Relaxed structures from a DFT study of an O vacancy near the interface of HfO2/SiO2 on Si(001)

They can include metastable forms and reference structures, such as a clean host or a free molecule. Learned potentials proposed many of the starting structures, and made any amorphous part.

A periodic cell (H8Hf66O259Si244), relaxed in HSE06:
577
Lattice="10.8885 10.8885 0 -10.8885 10.8885 0 1.0762 -0.3654 37.9438" pbc="T T T"
O -2.585 8.095 0.222
Si -1.445 9.238 0.224
O -8.009 13.594 0.158
Si 4.026 14.645 0.213
O -2.55 19.005 0.217
Si -6.835 14.718 0.281
Si -1.388 20.142 0.262
Si 1.63 1.698 0.433
Si -3.688 6.926 0.445
Si 2.034 7.042 0.371
Si -6.764 9.357 0.422
Si 4.123 9.396 0.427
Si 2.024 17.914 0.358
Si 1.58 12.621 0.453
Si -3.692 17.897 0.516
Si -3.375 12.706 0.572
Si 7.726 12.753 0.59
Si -1.708 14.494 0.633
Si -1.584 3.656 0.712
Si 0.249 8.139 1.514
Si 0.275 19.017 1.546
Si -8.029 10.916 1.626
Si 2.838 10.939 1.623
Si 5.711 13.6 1.551
Si 3.061 5.453 1.713
Si -5.235 8.15 1.725
Si -2.405 10.894 1.678
Si 8.54 10.895 1.73
Si -5.205 13.665 1.672
Si 3.057 16.291 1.663
Si -2.561 5.423 1.827
Si 5.647 8.223 1.775
Si -2.586 16.296 1.812
Si 0.184 2.749 1.903
Si 0.095 13.668 1.873
Si -1.079 6.811 3.004
Si -9.334 9.514 3.001
Si 1.524 9.523 2.979
Si -3.847 9.551 3.02
Si -6.595 12.247 2.984
Si 4.315 12.261 2.951
Si -1.082 17.682 2.996
Si -3.959 4.069 3.099
Si 1.621 4.156 3.092
Si -6.535 6.757 3.094
Si 4.362 6.8 3.127
Si 7.069 9.585 3.057
Si 1.591 15.044 3.058
Si -1.052 1.276 3.21
Si -1.109 12.163 3.173
Si -3.954 14.995 3.163
Si -2.524 2.694 4.407
Si 0.237 5.486 4.43
Si -7.952 8.157 4.366
Si -2.465 8.172 4.364
Si 2.919 8.186 4.372
Si -5.234 10.894 4.374
Si 5.648 10.911 4.382
Si -7.918 13.617 4.393
Si -2.528 13.587 4.428
Si 2.961 13.618 4.356
Si 0.231 16.367 4.431
Si -2.459 19.051 4.373
Si -5.225 5.431 4.5
Si -10.592 10.816 4.508
Si 0.264 10.83 4.479
Si -5.229 16.357 4.541
Si -1.142 4.082 5.747
Si -6.583 9.519 5.742
Si 4.298 9.534 5.747
Si 4.281 4.075 5.811
Si -3.815 6.815 5.77
Si 1.583 6.841 5.774
Si -1.139 9.497 5.791
Si -9.251 12.249 5.79
Si -3.891 12.238 5.77
Si 1.628 12.25 5.761
Si 7.002 12.251 5.768
Si -1.137 14.967 5.76
Si 4.273 14.959 5.79
Si -3.808 17.72 5.8
Si 1.586 17.721 5.771
Si -1.127 20.377 5.798
Si 0.228 2.72 7.113
Si -2.479 5.439 7.141
Si 2.926 5.468 7.128
Si -5.207 8.169 7.115
Si 5.676 8.185 7.126
Si -2.508 10.882 7.109
Si 2.966 10.898 7.144
Si 8.379 10.88 7.102
Si -5.225 13.607 7.138
Si 0.236 13.605 7.114
Si 5.655 13.61 7.129
Si 2.928 16.348 7.122
Si 0.221 8.154 7.155
Si -7.908 10.888 7.151
Si -2.475 16.327 7.154
Si 0.228 19.033 7.16
Si -1.156 1.356 8.461
Si -3.871 4.077 8.481
Si 1.573 4.107 8.474
Si -6.576 6.799 8.475
Si -1.132 6.798 8.519
Si 4.312 6.804 8.48
Si -9.296 9.519 8.488
Si -3.846 9.532 8.483
Si 1.587 9.523 8.486
Si 7.042 9.542 8.488
Si -1.151 12.244 8.463
Si -6.553 12.254 8.514
Si 4.33 12.259 8.508
Si -3.866 14.962 8.49
Si 1.579 14.992 8.476
Si -1.125 17.684 8.528
Si 2.967 2.774 9.819
Si -5.224 5.438 9.848
Si 5.665 5.438 9.848
Si -7.917 8.17 9.846
Si 2.967 8.175 9.846
Si 0.186 10.861 9.817
Si 11.074 10.86 9.812
Si -2.518 13.588 9.845
Si 8.363 13.59 9.839
Si 2.97 13.663 9.824
Si 0.223 5.434 9.87
Si -2.507 8.167 9.864
Si 8.381 8.169 9.862
Si -5.175 10.899 9.856
Si 5.708 10.905 9.857
Si 0.229 16.319 9.873
Si 1.576 1.371 11.057
Si 1.579 12.259 11.06
Si -1.19 4.078 11.181
Si -3.887 6.809 11.206
Si 1.599 6.813 11.202
Si 7.002 6.81 11.204
Si -6.516 9.525 11.185
Si -1.168 9.529 11.249
Si 4.37 9.527 11.185
Si 9.721 9.531 11.247
Si -1.184 14.965 11.185
Si 1.603 17.7 11.203
Si 4.329 4.097 11.253
Si -3.843 12.236 11.272
Si 7.041 12.241 11.272
Si 4.332 14.986 11.257
Si 0.186 2.646 12.415
Si -7.906 10.966 12.386
Si 2.982 10.966 12.39
Si 0.192 13.534 12.419
Si -2.538 5.456 12.56
Si 2.978 5.509 12.589
Si -5.192 8.173 12.621
Si 0.234 8.165 12.564
Si 5.695 8.172 12.618
Si -5.198 13.609 12.639
Si 5.691 13.611 12.645
Si -2.535 16.346 12.555
Si 2.982 16.398 12.593
Si 0.235 19.054 12.559
Si -2.542 10.84 12.684
Si 8.344 10.842 12.68
Si 1.541 4.037 13.688
Si -9.208 9.598 13.726
Si 1.681 9.597 13.729
Si 1.547 14.925 13.692
Si -1.146 6.809 13.915
Si -6.598 12.198 13.913
Si -1.087 12.203 13.91
Si 4.292 12.196 13.915
Si 9.797 12.204 13.909
Si -1.144 17.699 13.911
Si -6.623 6.918 14.036
Si 4.263 6.916 14.034
Si -3.864 15.007 14.001
Si 7.023 15.006 14.011
Si -3.87 9.472 14.138
Si 7.017 9.472 14.134
Si 2.63 2.514 15.05
Si 0.055 5.171 15.049
Si 0.058 16.062 15.046
Si 0.573 0.178 15.142
Si 0.575 11.067 15.147
Si 2.634 13.401 15.054
Si -2.154 2.959 15.172
Si -7.598 8.775 15.204
Si 3.291 8.772 15.205
Si -5.778 10.398 15.214
Si 5.112 10.395 15.215
Si -2.152 13.852 15.162
Si -5.023 5.764 15.302
Si 5.866 5.76 15.296
Si 8.254 7.838 15.447
Si -2.634 7.839 15.454
O 1.574 1.387 15.579
O -1.038 4.074 15.647
O 1.576 12.277 15.584
O -1.037 14.967 15.641
O 7.075 6.757 15.746
O -3.813 6.758 15.754
H 0.84 5.792 16.138
H 0.84 16.684 16.136
O 3.044 3.328 16.392
O 3.052 14.212 16.397
O 0.334 10.248 16.549
O -2.712 13.087 16.491
O 8.18 13.081 16.504
O 0.329 21.135 16.543
H -5.498 10.825 16.614
H 5.394 10.821 16.615
O 5.136 5.394 16.705
O 2.51 8.659 16.676
O 5.13 16.294 16.711
O 2.509 19.55 16.674
O -1.964 8.096 16.94
O -1.966 18.983 16.932
Si 1.305 9.367 17.524
Si 1.3 20.256 17.52
Si 2.586 3.388 17.941
Si 2.589 14.276 17.944
O -4.414 14.426 17.893
O 6.477 14.436 17.884
O -0.838 5.928 17.987
Si -3.021 13.608 17.989
Si 7.864 13.612 17.999
O -0.839 16.814 17.979
O 1.07 3.994 18.076
Si 5.319 4.641 18.112
O 1.072 14.88 18.071
Si 5.318 15.535 18.114
Si -1.085 7.516 18.186
O 0.352 8.256 18.209
Si -1.088 18.402 18.178
O 0.349 19.142 18.202
O -1.666 3.492 18.478
O -1.664 14.377 18.47
O 3.828 4.211 18.611
Si -0.386 4.506 18.641
O -8.224 12.796 18.556
O 2.669 12.797 18.564
O 3.829 15.101 18.615
Si -0.385 15.393 18.634
O -8.918 10.27 18.682
O 1.98 10.269 18.685
O -3.408 12.386 18.945
O 7.462 12.406 18.97
O -4.945 5.563 19.294
O 5.942 5.563 19.288
Si -8.827 11.659 19.513
Si 2.07 11.656 19.519
O -1.857 7.759 19.62
O -1.864 18.644 19.61
O 0.556 1.276 19.878
O 0.565 12.157 19.887
O -4.216 10.081 19.959
O 6.656 10.094 19.978
O -0.182 4.74 20.214
Si -3.35 11.439 20.237
O -0.183 15.629 20.206
Si 7.527 11.449 20.256
O -1.759 11.149 20.444
O 9.12 11.158 20.446
Si -4.515 5.19 20.811
Si -4.52 16.084 20.808
O -7.965 11.496 20.861
O 2.932 11.493 20.868
Si -0.501 1.041 21.05
O -3.075 4.54 21.097
Si -0.498 11.926 21.054
O -3.08 15.432 21.096
Si -1.695 7.994 21.22
Si -1.693 18.883 21.208
Hf -4.893 8.806 21.281
Hf 5.988 8.813 21.301
O -5.628 15.065 21.443
O 5.27 15.056 21.448
O -4.526 6.664 21.507
O 6.36 6.672 21.499
O -0.541 8.954 21.623
O -3.818 12.109 21.619
O 7.068 12.107 21.649
O -0.534 19.844 21.596
O 3.239 5.779 21.681
O 3.246 16.66 21.671
Hf -1.182 4.476 21.829
Hf -1.183 15.362 21.821
O -0.862 2.423 21.896
O -6.732 8.24 21.902
O 4.143 8.249 21.882
O -0.858 13.311 21.891
O -3.046 8.564 22.028
O 7.849 8.565 22.025
O -1.584 6.583 22.068
O -1.578 17.473 22.058
O 1.558 18.609 22.136
O 2.831 3.171 22.181
Si 3.872 4.387 22.206
O 1.551 7.725 22.157
O 2.844 14.052 22.182
Si 3.88 15.271 22.206
O 0.158 0.292 22.326
O 0.153 11.179 22.337
Si 3.01 7.21 22.378
Si 3.012 18.087 22.374
O -5.47 10.269 22.556
O 5.413 10.273 22.587
Hf -7.767 11.944 22.779
Hf 3.129 11.944 22.784
Hf 0.691 9.251 23.136
Hf 0.691 20.134 23.115
O 0.375 4.824 23.158
O 0.378 15.703 23.151
Hf -3.323 6.641 23.329
O -8.304 9.971 23.273
O 2.588 9.978 23.289
Hf -3.319 17.538 23.316
Hf -4.319 11.758 23.506
Hf 6.571 11.754 23.539
O 4.884 12.839 23.589
O -6.002 12.852 23.55
O 1.571 1.838 23.728
O 1.575 12.724 23.728
O -4.427 5.018 23.846
O -4.43 15.919 23.831
Hf -0.464 1.562 23.944
O 3.828 4.615 23.862
Hf -0.462 12.45 23.95
O 3.831 15.505 23.859
O -2.046 15.769 23.937
O -2.046 4.88 23.954
O 5.873 7.628 24.041
O -2.491 12.894 23.995
O 8.393 12.896 24.014
O 3.337 18.104 24.045
O 3.342 7.23 24.05
O -5.015 7.612 24.061
Hf -6.445 9.202 24.103
Hf 4.437 9.212 24.134
Hf 1.826 3.847 24.188
Hf 1.833 14.733 24.184
O 0.563 18.719 24.641
Hf -0.48 6.047 24.743
O 0.558 7.843 24.666
O -0.269 10.629 24.736
O 10.608 10.622 24.712
Hf -0.479 16.932 24.73
O -2.18 7.449 24.793
O -2.175 18.342 24.778
O -4.671 10.176 24.869
O 6.197 10.176 24.913
Hf 5.032 5.941 24.995
O -7.177 11.248 25.026
Hf -3.401 14.516 25.013
Hf 7.491 14.513 25.042
Hf 5.034 16.815 25.01
O 3.692 11.243 25.078
O 0.096 3.078 25.264
O 0.106 13.966 25.264
O 1.361 5.502 25.469
O -4.326 12.587 25.514
O 6.568 12.581 25.548
O 1.359 16.383 25.462
Hf -6.362 13.107 25.686
Hf 4.526 13.091 25.729
O 2.701 3.021 25.899
O 2.702 13.913 25.904
O -5.314 14.917 25.936
Hf 2.146 7.336 26.017
O -7.194 8.793 25.996
O 3.695 8.795 26.03
O 5.569 14.906 25.953
Hf 2.15 18.214 25.997
O 6.678 6.296 26.337
O -4.203 6.271 26.356
O 3.75 6.05 26.517
O -2.301 9.769 26.539
O 8.587 9.784 26.519
O 3.741 16.917 26.523
O -1.131 6.003 26.616
O -1.133 16.889 26.602
Hf -4.084 10.661 26.735
O 1.428 0.787 26.805
Hf -2.605 7.587 26.793
Hf 8.286 7.601 26.78
Hf -0.38 10.439 26.789
Hf 10.511 10.442 26.763
Hf 6.81 10.67 26.774
O 1.263 20.012 26.833
O -2.926 3.765 26.945
O 1.262 9.139 26.873
Hf -7.891 10.494 26.863
Hf 3.005 10.49 26.913
O 1.438 11.677 26.871
O -2.918 14.669 26.909
O -0.977 12.356 27.041
O 9.904 12.352 27.062
Hf 0.928 2.729 27.174
Hf 0.927 13.615 27.167
O -6.224 11.814 27.323
O 4.672 11.802 27.369
O -4.461 8.847 27.518
O 6.494 8.852 27.594
Hf -4.39 4.931 27.935
Hf -4.398 15.832 27.904
O -0.925 7.935 28.026
O -0.922 18.83 28
O 1.949 6.942 28.074
O 1.94 17.793 28.062
O -0.52 3.925 28.212
O -3.658 12.044 28.172
O 7.239 12.038 28.219
O -0.515 14.807 28.199
O 2.221 3.848 28.315
O 2.238 14.662 28.347
Hf -2.042 13.398 28.364
Hf 8.857 13.396 28.406
Hf 3.378 5.512 28.509
O -6 14.601 28.481
O 4.904 14.578 28.512
Hf 3.368 16.357 28.512
O -2.881 6.185 28.579
O -2.885 17.102 28.561
Hf -0.953 16.76 28.74
Hf -0.949 5.86 28.764
O -8.134 9.751 28.801
O 10.638 10.322 28.835
O -5.686 6.407 28.863
O 5.224 6.433 28.874
O 2.74 9.743 28.877
O -0.293 10.339 28.87
Hf 0.844 19.399 28.938
Hf 0.81 8.521 28.981
Hf -5.331 12.775 29.194
O 0.958 1.89 29.299
Hf 5.596 12.787 29.268
Hf -5.156 8.388 29.364
Hf 5.792 8.374 29.433
O 0.916 12.756 29.394
O -3.606 14.379 29.397
O 7.283 14.342 29.471
O -5.538 10.513 29.642
O 5.375 10.504 29.675
O -7.19 12.42 29.891
O 3.723 12.411 29.956
O 0.179 6.932 30.105
O 0.156 17.845 30.095
Hf 2.357 3.018 30.193
O -3.464 8.436 30.228
Hf 2.341 13.861 30.248
O -1.644 12.76 30.253
O 9.313 12.771 30.271
O 2.897 5.131 30.39
O 7.397 8.4 30.44
O 2.864 15.964 30.399
Hf -7.359 10.371 30.493
Hf 3.57 10.371 30.523
Hf 10.928 11.383 30.509
Hf -0.03 11.384 30.576
O -1.352 15.553 30.724
O -1.363 4.648 30.782
O -6.578 8.487 30.815
O 1.008 20.241 30.83
O 4.389 8.511 30.909
O 0.877 9.37 30.895
O -5.058 13.4 31.233
O 5.862 13.338 31.342
Hf -2.993 14.144 31.374
Hf 7.947 14.123 31.468
O 1.929 0.855 31.611
O 1.055 3.688 31.653
O 1.924 11.771 31.651
O 1.026 14.558 31.727
Si -3.194 8.46 31.82
Si -0.32 4.475 31.998
Si 7.73 8.426 32.02
Si -0.332 15.416 31.957
O 3.504 3.402 32.072
O -1.762 7.842 32.093
Hf 0.228 7.846 32.142
O 9.895 10.809 32.09
O 3.531 14.276 32.137
O -3.836 15.807 32.114
Hf 0.272 18.775 32.107
O -3.83 4.895 32.164
O 2.37 18.087 32.235
O -1.722 18.673 32.207
O 2.376 7.227 32.273
O -0.994 11.03 32.322
O -4.496 7.617 32.43
O -3.415 9.961 32.356
Hf 2.494 5.194 32.475
Si -6.073 13.484 32.514
Hf 2.524 16.073 32.487
O 0.344 5.803 32.617
O 7.514 9.901 32.632
O 7.917 12.532 32.647
O -3.094 12.597 32.59
Si 4.847 13.484 32.625
O 0.332 16.718 32.612
O 6.477 7.579 32.727
O -7.68 9.836 32.671
O 3.169 9.86 32.744
O 4.701 5.955 32.94
Hf -6.857 7.955 32.907
Si -2.482 11.159 32.928
O -6.651 12.005 32.868
O 4.701 16.851 32.925
Si -4.521 6.04 33.041
Hf 4.035 7.957 32.967
Si 8.572 11.1 32.952
Si -8.15 11.351 32.991
Si 2.741 11.387 33.006
O 4.222 12.029 33.024
O -1.257 14.544 33.037
O -1.121 3.546 33.086
Si 6.341 5.948 33.095
O -5.454 14.144 33.872
O 0.289 19.586 33.917
O 0.198 8.622 33.952
O 5.44 14.131 33.969
O 1.96 0.695 34.345
O 1.909 11.766 34.344
O 2.459 5.235 34.426
O -3.751 6.337 34.413
O 7.113 5.897 34.532
O 8.908 11.083 34.54
O 2.381 16.007 34.451
O -2.617 11.037 34.561
Si -1.321 14.371 34.674
Si -0.887 3.319 34.794
O 3.449 7.639 34.832
O 3.361 18.46 34.758
O 0.701 2.823 35.077
O -3.258 4.169 35.149
O 0.038 13.477 35.121
O -2.597 13.578 35.168
O 3.459 2.519 35.348
O -1.046 4.837 35.331
O -1.619 7.211 35.312
Si 6.364 14.138 35.323
O -1.384 15.827 35.304
O -1.667 18.39 35.26
Si -2.511 5.743 35.426
Si -0.22 7.987 35.382
Si -5.823 13.625 35.389
Si 2.405 17.309 35.419
Si -0.144 19.017 35.352
Si 1.965 1.878 35.469
Si 2.477 6.471 35.459
Si 8.599 12.375 35.474
Si 1.181 12.486 35.518
O 6.976 12.647 35.498
Si -2.494 17.027 35.501
Si -3.247 12.132 35.56
O -4.869 12.294 35.557
O 0.889 17.821 35.691
O 1.005 7.018 35.801
O -0.164 9.178 36.565
O -5.422 14.621 36.619
O 5.5 14.608 36.613
O -0.045 20.072 36.611
O 1.905 1.186 36.937
O 2.943 5.889 36.906
O 1.713 12.12 36.927
O 2.842 16.786 36.893
O -3.055 5.902 36.991
O -2.72 11.776 37.03
O 8.914 11.892 36.981
O -3.093 16.961 37.003
H -5.046 9.577 37.16
H 5.851 9.609 37.165
H -0.142 14.568 37.25
H -0.074 3.636 37.285
O -6.781 7.872 37.885
O 4.121 7.896 37.91
O 3.843 13.242 37.914
